Relaxed structures from a DFT study of C on Ga's site at the As core of the 30° Shockley partial in GaAs (F-43m)

They can include metastable forms and reference structures, such as a clean host or a free molecule. Learned potentials proposed many of the starting structures, and made any amorphous part.

The defect in the dipole's cell (As288CGa287, charge -1), relaxed in r2SCAN:
576
Lattice="21.4436 -19.6645 0.9696 20.3312 19.6645 -0.8532 0 0 16.0337" pbc="T T T"
As 12.5 9.4 -0.36
Ga 28.729 10.235 -0.292
As 17.192 6.13 -0.185
As 24.153 6.128 -0.153
Ga 19.514 6.944 -0.153
Ga 26.458 6.946 -0.209
As 19.5 9.4 -0.165
As 26.432 9.4 -0.211
Ga 14.833 10.213 -0.234
Ga 21.818 10.22 -0.161
As 14.864 12.675 -0.206
Ga 24.153 13.503 -0.161
Ga 17.241 3.675 -0.121
Ga 24.215 3.673 -0.1
As 21.837 12.676 -0.128
Ga 17.197 13.489 -0.132
As 24.255 15.953 -0.118
Ga 15.104 0.405 0.032
Ga 22.019 0.4 0.045
As 17.267 15.945 -0.046
Ga 19.603 16.779 -0.019
As 12.828 -0.418 0.128
Ga 12.875 -2.856 0.193
Ga 26.857 -2.861 0.237
As 29.297 -6.942 0.403
Ga 10.672 -6.139 0.381
As 31.646 -3.587 0.395
Ga 31.626 -6.071 0.496
As 8.397 -6.994 0.596
Ga 6.254 -2.847 0.707
Ga 34.004 -2.807 0.862
As 6.243 -0.409 0.942
Ga 3.977 0.417 0.94
As 41.215 -0.423 1.111
Ga 38.93 0.414 1.168
As 4.245 2.868 1.205
As 34.161 -0.364 1.282
Ga 6.627 3.617 1.276
As 6.655 6.098 1.372
Ga 34.488 3.752 1.509
As 34.526 6.195 1.54
Ga 8.992 6.91 1.556
Ga 11.332 10.247 1.617
As 11.42 2.794 1.708
As 32.189 2.997 1.674
As 13.689 6.125 1.724
Ga 29.909 7.006 1.669
As 29.889 9.448 1.69
As 9.43 -0.523 1.772
Ga 13.723 3.664 1.805
Ga 27.677 3.683 1.847
As 27.622 6.142 1.787
Ga 16.014 6.944 1.805
As 16.008 9.403 1.784
As 22.965 9.391 1.841
Ga 18.334 10.218 1.836
Ga 25.274 10.21 1.804
As 25.272 12.659 1.834
As 18.419 2.854 1.906
As 25.38 2.857 1.908
Ga 20.733 3.667 1.917
As 20.676 6.122 1.86
Ga 22.989 6.938 1.851
As 18.358 12.675 1.872
Ga 20.682 13.497 1.886
Ga 23.098 16.787 1.93
As 23.214 -0.421 2.046
As 30.041 -0.41 1.953
Ga 25.515 0.403 2.007
As 20.763 15.952 1.962
As 16.225 -0.409 2.083
Ga 11.61 0.354 2.127
Ga 18.534 0.403 2.053
As 18.731 -16.786 2.212
Ga 21.047 -15.958 2.181
As 14.005 -3.679 2.243
As 21.032 -3.685 2.189
Ga 16.325 -2.86 2.18
Ga 23.347 -2.873 2.192
As 21.109 -13.502 2.256
Ga 16.498 -12.663 2.313
Ga 23.432 -12.686 2.268
As 16.499 -10.213 2.334
As 23.452 -10.228 2.294
Ga 18.809 -9.402 2.291
Ga 25.781 -9.423 2.338
As 25.769 -6.963 2.309
As 18.783 -6.949 2.272
Ga 14.127 -6.125 2.33
Ga 21.096 -6.138 2.257
As 28.051 -3.682 2.285
Ga 30.373 -2.823 2.321
Ga 11.849 -9.364 2.431
As 11.81 -6.895 2.426
Ga 28.095 -6.139 2.38
Ga 9.499 -2.831 2.373
Ga 32.167 0.656 2.375
As 30.455 -10.271 2.485
As 32.799 -6.938 2.536
Ga 7.242 -6.19 2.622
As 7.269 -3.759 2.693
Ga 35.141 -6.151 2.757
As 35.199 -3.692 2.843
Ga 37.557 -2.889 2.937
As 2.868 -0.414 2.961
Ga 0.575 0.416 3.03
Ga 7.568 0.388 2.964
As 37.785 -0.434 3.152
Ga 35.504 0.369 3.249
As 7.787 2.834 3.324
As 35.616 2.86 3.462
Ga 33.367 7.026 3.548
Ga 10.158 3.587 3.621
As 10.167 6.074 3.604
Ga 31.082 3.853 3.687
As 31.048 6.269 3.676
Ga 12.493 6.931 3.701
As 12.501 9.407 3.651
Ga 28.735 10.23 3.719
As 14.922 2.85 3.848
As 28.84 2.864 3.839
As 17.189 6.125 3.826
Ga 26.462 6.95 3.798
As 19.493 9.394 3.844
As 26.432 9.401 3.797
Ga 14.832 10.222 3.776
Ga 21.81 10.213 3.85
As 14.858 12.686 3.805
As 21.91 2.851 3.93
Ga 17.242 3.669 3.895
Ga 24.213 3.669 3.906
As 24.157 6.124 3.852
Ga 19.509 6.938 3.858
As 21.824 12.669 3.884
Ga 17.193 13.493 3.879
Ga 24.137 13.491 3.857
As 24.189 15.947 3.935
As 19.743 -0.417 4.048
Ga 22.042 0.398 4.034
Ga 28.911 0.381 3.976
As 17.259 15.949 3.969
Ga 19.595 16.78 3.984
As 26.626 -0.423 4.053
Ga 15.041 0.403 4.087
As 22.197 -16.785 4.175
Ga 17.579 -15.96 4.233
Ga 24.533 -15.962 4.183
As 17.525 -3.682 4.186
As 24.525 -3.695 4.219
Ga 19.839 -2.869 4.169
As 12.732 -0.431 4.199
As 17.639 -13.501 4.3
As 24.593 -13.504 4.271
Ga 19.952 -12.682 4.267
Ga 26.933 -12.707 4.332
As 19.964 -10.225 4.293
Ga 15.336 -9.393 4.341
Ga 22.283 -9.411 4.293
As 22.263 -6.956 4.271
As 15.303 -6.945 4.321
Ga 17.61 -6.131 4.268
Ga 24.586 -6.149 4.296
Ga 12.906 -2.875 4.295
Ga 26.845 -2.869 4.253
As 13.025 -10.192 4.41
As 26.958 -10.239 4.353
As 29.302 -6.939 4.41
As 31.664 -3.585 4.4
Ga 29.291 -9.415 4.461
Ga 10.667 -6.108 4.478
Ga 31.634 -6.07 4.501
As 10.608 -3.651 4.459
As 8.39 -6.992 4.606
Ga 6.171 -2.893 4.737
Ga 34.047 -2.846 4.855
As 6.352 -0.435 4.922
Ga 32.251 0.652 4.859
Ga 4.059 0.423 4.971
As 41.167 -0.42 5.126
Ga 38.875 0.415 5.201
As 4.247 2.881 5.219
As 34.373 -0.43 5.276
Ga 6.598 3.692 5.297
As 6.647 6.149 5.39
Ga 34.505 3.769 5.479
As 34.525 6.215 5.532
As 32.226 2.979 5.635
Ga 8.992 6.93 5.568
Ga 11.334 10.256 5.628
As 11.378 2.78 5.724
As 13.676 6.11 5.737
Ga 29.9 7.008 5.708
As 29.889 9.444 5.712
Ga 13.714 3.643 5.817
Ga 27.667 3.683 5.826
As 27.615 6.139 5.796
Ga 16.007 6.934 5.814
As 16.001 9.394 5.791
As 22.962 9.388 5.85
Ga 18.327 10.209 5.845
Ga 25.27 10.2 5.813
As 25.262 12.648 5.85
As 30.239 -0.351 5.946
As 18.436 2.856 5.914
As 25.371 2.853 5.916
Ga 20.745 3.669 5.926
As 20.681 6.123 5.868
Ga 22.992 6.935 5.857
As 18.35 12.666 5.88
Ga 20.671 13.488 5.898
Ga 18.588 0.406 6.038
Ga 25.477 0.399 6.041
As 20.726 15.944 5.978
Ga 23.039 16.785 5.958
As 16.302 -0.422 6.054
As 23.187 -0.426 6.064
As 18.721 -16.785 6.221
Ga 21.041 -15.957 6.188
As 21.012 -3.686 6.193
Ga 16.391 -2.873 6.204
Ga 23.332 -2.877 6.198
As 21.106 -13.5 6.263
Ga 16.5 -12.656 6.315
Ga 23.43 -12.682 6.275
As 16.494 -10.206 6.338
As 23.453 -10.224 6.3
Ga 18.805 -9.399 6.298
Ga 25.784 -9.417 6.346
As 25.778 -6.955 6.315
As 18.774 -6.946 6.276
Ga 14.153 -6.153 6.341
Ga 21.089 -6.138 6.264
As 14.1 -3.707 6.277
As 28.075 -3.662 6.288
Ga 30.403 -2.785 6.318
Ga 11.614 0.371 6.269
Ga 11.871 -9.425 6.438
As 11.855 -6.985 6.431
Ga 28.107 -6.125 6.385
As 30.456 -10.257 6.497
As 32.797 -6.931 6.548
Ga 7.232 -6.209 6.634
Ga 9.533 -3 6.64
As 7.236 -3.773 6.72
Ga 35.139 -6.145 6.777
As 35.19 -3.686 6.878
As 2.849 -0.413 6.94
Ga 37.547 -2.875 6.958
Ga 0.569 0.423 7.008
Ga 7.342 0.428 7.013
As 37.704 -0.413 7.198
As 9.515 -0.615 7.306
Ga 35.409 0.45 7.33
As 7.756 2.852 7.32
As 35.597 2.912 7.474
Ga 10.15 3.595 7.648
As 10.157 6.078 7.615
Ga 33.368 7.003 7.565
Ga 31.083 3.727 7.673
As 31.069 6.179 7.673
Ga 12.49 6.93 7.713
As 12.498 9.406 7.66
Ga 28.724 10.226 7.728
As 28.81 2.884 7.837
As 17.196 6.132 7.834
Ga 26.456 6.937 7.81
As 26.428 9.388 7.806
Ga 14.833 10.216 7.786
As 14.863 12.677 7.813
Ga 28.994 0.438 7.911
As 14.946 2.85 7.852
As 21.912 2.849 7.943
Ga 17.257 3.679 7.898
Ga 24.215 3.669 7.917
As 24.151 6.122 7.863
Ga 19.515 6.942 7.865
As 19.492 9.396 7.854
Ga 21.808 10.21 7.859
As 21.814 12.665 7.897
Ga 17.196 13.49 7.888
Ga 24.124 13.484 7.868
As 24.151 15.937 7.947
As 26.693 -0.412 8.03
As 17.267 15.945 7.977
Ga 19.603 16.779 8.011
As 19.735 -0.419 8.069
Ga 15.207 0.41 8.06
Ga 22.031 0.396 8.056
As 22.19 -16.781 8.181
Ga 17.58 -15.954 8.245
Ga 24.522 -15.954 8.196
As 17.538 -3.688 8.227
As 24.532 -3.689 8.221
Ga 19.848 -2.87 8.193
As 12.963 -0.46 8.152
As 17.637 -13.495 8.306
As 24.589 -13.498 8.28
Ga 19.951 -12.68 8.275
As 19.966 -10.223 8.297
Ga 22.285 -9.409 8.3
As 15.307 -6.958 8.345
As 22.266 -6.953 8.275
Ga 17.614 -6.138 8.285
Ga 24.591 -6.146 8.302
Ga 12.975 -2.92 8.307
Ga 26.854 -2.862 8.25
Ga 26.925 -12.692 8.355
As 13.023 -10.211 8.443
As 26.954 -10.229 8.369
Ga 15.334 -9.407 8.357
As 29.298 -6.937 8.421
As 31.648 -3.584 8.411
Ga 29.289 -9.412 8.475
Ga 10.728 -6.284 8.488
Ga 31.628 -6.067 8.513
As 8.396 -7.006 8.612
As 10.743 -3.878 8.556
Ga 6.113 -2.889 8.735
Ga 34.009 -2.805 8.877
As 6.142 -0.426 8.938
Ga 3.902 0.44 9.003
As 41.201 -0.42 9.122
Ga 38.919 0.416 9.18
As 4.22 2.885 9.235
As 34.164 -0.362 9.295
Ga 6.587 3.676 9.317
As 6.64 6.136 9.405
Ga 34.488 3.751 9.52
As 34.525 6.194 9.55
Ga 8.987 6.92 9.586
Ga 11.331 10.25 9.638
As 11.427 2.801 9.715
As 32.189 2.995 9.69
As 13.691 6.126 9.742
Ga 29.909 6.991 9.685
As 29.894 9.428 9.704
Ga 13.742 3.666 9.818
As 27.621 6.134 9.806
Ga 16.017 6.945 9.823
As 16.006 9.403 9.803
Ga 25.274 10.206 9.818
As 9.577 -0.62 9.86
As 18.433 2.855 9.926
As 25.379 2.854 9.926
Ga 20.742 3.671 9.935
Ga 27.676 3.677 9.865
As 20.68 6.124 9.878
Ga 22.992 6.938 9.868
As 22.965 9.391 9.859
Ga 18.332 10.217 9.857
As 18.352 12.674 9.894
As 25.273 12.656 9.852
Ga 20.675 13.495 9.915
As 30.04 -0.409 9.97
Ga 25.515 0.4 10.026
As 20.748 15.948 10.008
Ga 23.077 16.783 10.003
As 16.31 -0.423 10.098
As 23.215 -0.422 10.065
Ga 11.778 0.384 10.096
Ga 18.594 0.405 10.07
As 18.726 -16.784 10.228
Ga 21.041 -15.955 10.201
As 21.037 -3.686 10.203
Ga 16.379 -2.874 10.24
Ga 23.351 -2.874 10.206
As 21.105 -13.499 10.272
Ga 16.498 -12.667 10.328
Ga 23.428 -12.683 10.287
As 16.5 -10.217 10.349
As 23.449 -10.226 10.31
Ga 18.811 -9.404 10.307
As 18.786 -6.952 10.287
As 25.767 -6.962 10.328
Ga 21.099 -6.139 10.273
As 14.072 -3.712 10.345
As 28.049 -3.681 10.3
Ga 30.373 -2.823 10.336
Ga 25.779 -9.422 10.364
Ga 14.156 -6.158 10.365
Ga 28.094 -6.138 10.398
Ga 32.168 0.654 10.392
As 30.453 -10.264 10.508
Ga 11.874 -9.433 10.485
As 11.86 -6.987 10.513
Ga 9.549 -2.992 10.544
As 32.797 -6.936 10.555
Ga 7.244 -6.196 10.63
As 7.251 -3.754 10.686
Ga 35.14 -6.15 10.776
As 35.197 -3.691 10.862
Ga 7.468 0.382 10.866
Ga 37.555 -2.888 10.958
As 2.802 -0.417 10.997
Ga 0.528 0.422 11.053
As 37.784 -0.433 11.17
Ga 35.503 0.369 11.265
As 7.799 2.809 11.304
As 35.614 2.86 11.478
As 10.165 6.054 11.62
Ga 33.378 6.994 11.577
Ga 10.173 3.56 11.657
Ga 31.082 3.847 11.705
As 31.05 6.261 11.695
Ga 12.489 6.92 11.722
As 12.498 9.399 11.669
Ga 28.736 10.199 11.729
As 17.194 6.128 11.843
Ga 26.461 6.944 11.816
As 26.431 9.395 11.812
Ga 14.829 10.217 11.796
As 14.854 12.682 11.824
As 14.932 2.845 11.861
As 28.839 2.86 11.857
Ga 17.249 3.673 11.91
Ga 24.215 3.669 11.925
As 24.157 6.124 11.87
Ga 19.515 6.944 11.876
As 19.501 9.4 11.862
Ga 21.82 10.221 11.869
As 21.84 12.678 11.905
Ga 17.187 13.49 11.901
Ga 24.156 13.508 11.876
Ga 28.91 0.379 11.995
As 21.913 2.853 11.95
As 17.248 15.946 11.994
As 24.271 15.959 11.978
Ga 19.581 16.778 12.018
As 19.758 -0.416 12.084
As 26.624 -0.424 12.073
Ga 15.121 0.4 12.067
Ga 22.053 0.401 12.061
As 22.184 -16.782 12.198
Ga 24.52 -15.953 12.219
As 17.572 -3.69 12.229
As 24.526 -3.694 12.237
Ga 19.873 -2.867 12.197
As 12.836 -0.433 12.16
Ga 17.577 -15.961 12.251
As 17.638 -13.502 12.317
As 24.586 -13.498 12.295
Ga 19.95 -12.682 12.286
As 19.964 -10.225 12.31
Ga 22.282 -9.411 12.312
As 22.264 -6.956 12.289
Ga 17.63 -6.141 12.294
Ga 24.586 -6.148 12.316
Ga 26.846 -2.869 12.27
Ga 26.93 -12.714 12.381
As 26.957 -10.243 12.383
Ga 15.349 -9.41 12.367
As 15.327 -6.962 12.354
As 29.3 -6.939 12.429
As 31.661 -3.585 12.417
Ga 12.899 -2.872 12.362
As 13.048 -10.235 12.456
Ga 29.288 -9.416 12.486
Ga 10.679 -6.204 12.542
Ga 31.631 -6.07 12.52
As 8.393 -7.027 12.604
As 10.55 -3.729 12.719
Ga 6.269 -2.827 12.742
Ga 34.043 -2.845 12.872
As 6.324 -0.386 12.916
Ga 32.252 0.649 12.877
Ga 4.034 0.423 12.967
As 41.149 -0.421 13.157
Ga 38.863 0.416 13.226
As 4.249 2.874 13.237
As 34.375 -0.43 13.295
Ga 6.634 3.599 13.341
As 6.66 6.085 13.416
Ga 34.508 3.757 13.503
As 34.532 6.199 13.563
Ga 8.992 6.908 13.588
Ga 11.33 10.248 13.645
As 11.357 2.687 13.733
As 32.226 2.975 13.654
As 13.666 6.079 13.749
Ga 29.902 7.003 13.726
As 29.891 9.438 13.73
Ga 13.683 3.598 13.827
Ga 27.667 3.682 13.844
As 27.616 6.138 13.815
Ga 15.996 6.919 13.829
As 15.998 9.385 13.808
Ga 25.304 10.243 13.828
As 9.433 -1.053 13.891
As 18.436 2.862 13.933
As 25.372 2.855 13.936
Ga 20.747 3.678 13.943
As 20.69 6.134 13.885
Ga 23.004 6.954 13.874
As 22.989 9.415 13.866
Ga 18.326 10.205 13.862
As 18.354 12.664 13.896
As 25.328 12.712 13.857
Ga 20.676 13.49 13.914
As 30.24 -0.353 13.964
As 20.746 15.945 13.994
Ga 23.068 16.785 13.968
As 16.289 -0.414 14.087
As 23.188 -0.424 14.092
Ga 18.58 0.411 14.066
Ga 25.478 0.4 14.064
As 18.715 -16.785 14.241
Ga 21.035 -15.956 14.212
As 21.03 -3.686 14.222
Ga 16.411 -2.863 14.219
Ga 23.343 -2.875 14.222
Ga 11.542 0.207 14.152
As 21.103 -13.499 14.283
Ga 16.503 -12.663 14.337
Ga 23.426 -12.681 14.299
As 23.452 -10.223 14.32
Ga 18.812 -9.402 14.321
As 18.785 -6.951 14.304
As 25.777 -6.955 14.335
Ga 21.097 -6.138 14.287
As 14.123 -3.703 14.302
As 28.074 -3.662 14.306
Ga 30.401 -2.786 14.336
As 16.503 -10.214 14.365
Ga 25.783 -9.417 14.37
Ga 14.163 -6.153 14.359
Ga 28.106 -6.126 14.404
As 30.454 -10.273 14.513
Ga 11.881 -9.456 14.472
As 11.879 -7.021 14.478
C 9.561 -3.023 14.461
As 32.793 -6.937 14.565
Ga 7.327 -6.151 14.631
As 7.585 -3.669 14.657
Ga 35.134 -6.149 14.795
As 35.182 -3.688 14.897
As 2.851 -0.417 14.947
Ga 37.536 -2.877 14.978
Ga 0.574 0.422 15.028
Ga 7.637 0.213 15.056
As 37.703 -0.416 15.225
As 7.839 2.719 15.342
Ga 35.408 0.447 15.354
As 35.598 2.906 15.499
As 10.169 6.056 15.624
Ga 33.371 6.996 15.59
Ga 10.172 3.565 15.664
Ga 31.083 3.729 15.692
As 31.069 6.181 15.695
Ga 12.491 6.922 15.724
Ga 28.996 0.439 15.929
As 14.925 2.849 15.867
As 28.811 2.884 15.856
As 26.696 -0.412 16.049
As 21.91 2.853 15.961
As 19.718 -0.414 16.099
As 22.197 -16.782 16.197
Ga 24.532 -15.959 16.213
As 10.539 -3.672 16.196
As 17.544 -3.681 16.243
As 24.536 -3.688 16.244
Ga 19.851 -2.865 16.212
Ga 17.579 -15.956 16.267
As 17.638 -13.498 16.329
As 24.593 -13.502 16.297
Ga 19.951 -12.681 16.297
As 19.969 -10.224 16.32
Ga 22.286 -9.41 16.321
As 22.27 -6.954 16.297
Ga 17.614 -6.134 16.304
Ga 24.592 -6.144 16.322
Ga 26.937 -12.716 16.368
As 26.958 -10.246 16.383
Ga 15.337 -9.402 16.376
As 15.307 -6.951 16.368
As 13.03 -10.219 16.473
Ga 29.289 -9.419 16.489
